Relaxed structures from a DFT study of the aqueous equilibrium [Co(H2O)6]²⁺ + SO3²⁻ ⇌ [Co(SO3)(H2O)5] + H2O; ligand, in any protonation state: sulfite

They can include metastable forms and fragments. Learned potentials proposed many of the starting structures.

A dissolved species (1 Co, 10 H, 8 O and 1 S atoms, quartet), relaxed in B3LYP-D4 in a continuum of water:
20
pbc="F F F"
Co 0.113 -0.123 -0.278
O -0.403 1.849 -0.225
S -1.016 2.586 1.017
O -2.288 1.786 1.341
O -0.028 2.295 2.159
O -0.926 -0.346 -2.159
O 1.849 0.294 -1.489
O 1.11 0.012 1.607
O -1.667 -0.683 0.774
O 0.794 -2.16 -0.364
H -1.886 -0.448 -2.064
H -0.643 -1.093 -2.711
H 2.696 0.112 -1.051
H 1.897 1.228 -1.752
H 0.759 0.9 1.938
H 2.072 0.11 1.532
H -1.485 -1.181 1.585
H -2.017 0.218 1.074
H 0.682 -2.604 -1.221
H 0.385 -2.753 0.287

A dissolved species (1 Co, 8 H, 7 O and 1 S atoms, quartet), relaxed in B3LYP-D4 in a continuum of water:
17
pbc="F F F"
Co -0.105 0.107 0.04
O -1.746 0.962 -0.985
S -1.141 0.748 -2.414
O 0.353 0.538 -1.999
O -1.632 -0.625 -2.861
O 0.478 2.05 0.731
O -0.94 -0.246 1.962
O 1.73 -0.749 0.699
O -0.78 -1.845 -0.598
H 1.289 2.087 1.265
H 0.609 2.694 0.016
H -0.492 -0.921 2.498
H -1.015 0.534 2.536
H 2.236 -0.228 1.344
H 2.357 -0.958 -0.012
H -1.123 -1.642 -1.512
H -0.077 -2.506 -0.71

A dissolved species (1 Co, 10 H, 8 O and 1 S atoms, quartet), relaxed in B3LYP-D4 in a continuum of water:
20
pbc="F F F"
Co 0.232 -0.144 0.156
O -1.184 -0.614 -1.23
S -2.487 0.213 -1.517
O -1.978 1.63 -1.826
O -3.19 0.302 -0.153
O 1.813 -0.742 -1.198
O 1.775 0.295 1.561
O -1.263 0.403 1.612
O 0.215 1.915 -0.434
O 0.259 -2.166 0.892
H 1.461 -1.067 -2.042
H -2.098 0.378 1.045
H -0.608 1.943 -1.019
H 1.009 -2.692 0.57
H 2.653 -0.071 1.366
H -0.532 -2.667 0.638
H 2.427 -0.029 -1.439
H 0.961 2.156 -1.005
H 1.919 1.239 1.736
H -1.382 -0.283 2.287

A dissolved species (1 Co, 10 H, 8 O and 1 S atoms, quartet), relaxed in B3LYP-D4 in a continuum of water:
20
pbc="F F F"
Co 0.229 -0.025 0.152
O -1.173 -0.601 -1.261
S -2.463 0.197 -1.637
O -1.947 1.59 -2.045
O -3.194 0.4 -0.297
O 1.848 -0.441 -1.206
O 1.726 0.481 1.594
O -1.327 0.473 1.517
O 0.183 1.97 -0.589
O 0.268 -2.008 0.991
H 2.43 -1.177 -0.956
H -2.145 0.456 0.921
H -0.615 1.953 -1.211
H 1.109 -2.486 0.905
H 1.836 -0.157 2.317
H -0.401 -2.595 0.603
H 1.538 -0.652 -2.102
H 0.951 2.2 -1.133
H 2.618 0.625 1.238
H -1.47 -0.2 2.2

A dissolved species with 12 outer waters (1 Co, 34 H, 20 O and 1 S atoms, quartet), relaxed in B3LYP-D4 in a continuum of water:
56
pbc="F F F"
Co 0.311 -0.321 1.181
O -1.1 -1.504 0.018
S -2.501 -1.025 -0.507
O -2.139 0.167 -1.426
O -3.178 -0.416 0.72
O 1.95 -0.657 -0.188
O 1.509 0.949 2.386
O -1.336 -0.154 2.586
O -0.237 1.365 0.002
O 0.932 -2.007 2.316
H 2.637 -1.213 0.247
H -2.138 -0.245 1.995
H -0.941 1.056 -0.631
H 1.831 -2.299 2.041
H 2.039 1.624 1.89
H 0.337 -2.772 2.12
H 1.592 -1.232 -0.914
H 0.538 1.648 -0.547
H 0.898 1.476 2.957
H -1.353 -0.92 3.181
O 2.941 2.843 1.029
H 2.67 2.676 0.099
H 2.591 3.722 1.241
O 3.309 -2.655 1.085
H 3.069 -3.325 0.394
H 4.216 -2.848 1.363
O -0.529 2.253 3.746
H -0.842 2.815 2.995
H -0.98 1.403 3.56
O 1.311 1.609 -3.98
H 0.859 2.403 -4.303
H 0.599 0.929 -3.879
O -1.43 3.447 1.415
H -0.917 2.794 0.887
H -2.355 3.12 1.305
O -0.909 -3.816 1.429
H -1.087 -3.063 0.814
H -0.515 -4.508 0.876
O 2.299 -4.262 -0.868
H 2.908 -4.631 -1.525
H 1.745 -3.617 -1.362
O -0.533 -0.373 -3.559
H -1.08 -0.619 -4.32
H -1.169 -0.169 -2.825
O -3.901 2.276 0.886
H -3.642 1.326 0.894
H -3.97 2.463 -0.076
O -3.714 2.343 -1.918
H -4.507 2.079 -2.408
H -3.195 1.51 -1.799
O 0.645 -2.291 -1.907
H 0.361 -1.743 -2.672
H -0.076 -2.148 -1.245
O 2.068 1.829 -1.366
H 2.253 0.902 -1.099
H 1.854 1.803 -2.333

A dissolved species with 12 outer waters (1 Co, 32 H, 19 O and 1 S atoms, quartet), relaxed in B3LYP-D4 in a continuum of water:
53
pbc="F F F"
Co -0.992 -0.16 0.951
O -2.827 0.426 0.026
S -2.241 1.156 -1.223
O -0.714 0.91 -0.926
O -2.584 0.295 -2.421
O -0.91 1.797 1.94
O -1.725 -1.048 2.693
O 1.059 -0.311 1.621
O -0.854 -2.025 0.054
H -0.608 1.743 2.86
H -0.242 2.348 1.472
H -1.03 -1.519 3.2
H -2.206 -0.437 3.313
H 1.436 0.552 1.852
H 1.689 -0.725 0.96
H -0.964 -2.127 -0.929
H -0.137 -2.64 0.348
O 1.207 -3.59 0.972
H 1.104 -3.33 1.911
H 1.875 -2.965 0.617
O 2.659 -1.472 -0.15
H 2.222 -1.091 -0.953
H 3.498 -0.958 -0.066
O 1.482 -0.084 -2.192
H 2.088 0.681 -2.084
H 0.629 0.227 -1.802
O 3.085 2.054 -1.343
H 2.347 2.451 -0.817
H 3.426 2.769 -1.901
O 0.472 -1.282 -4.452
H -0.176 -0.596 -4.734
H 0.965 -0.84 -3.722
O 4.778 0.292 -0.065
H 4.234 1.01 -0.469
H 4.998 0.611 0.824
O -1.437 -2.187 -2.565
H -0.724 -2.022 -3.223
H -1.917 -1.323 -2.53
O 0.638 -2.286 3.462
H 1.104 -2.297 4.311
H 0.978 -1.501 2.972
O -1.487 0.668 -4.923
H -1.889 0.627 -4.022
H -1.11 1.558 -4.988
O 0.832 2.884 0.025
H 0.561 3.766 -0.273
H 0.241 2.245 -0.457
O -4.277 1.765 1.876
H -3.781 1.3 1.153
H -5.207 1.532 1.739
O -3.215 0.667 4.134
H -3.635 1.118 3.356
H -2.714 1.361 4.588
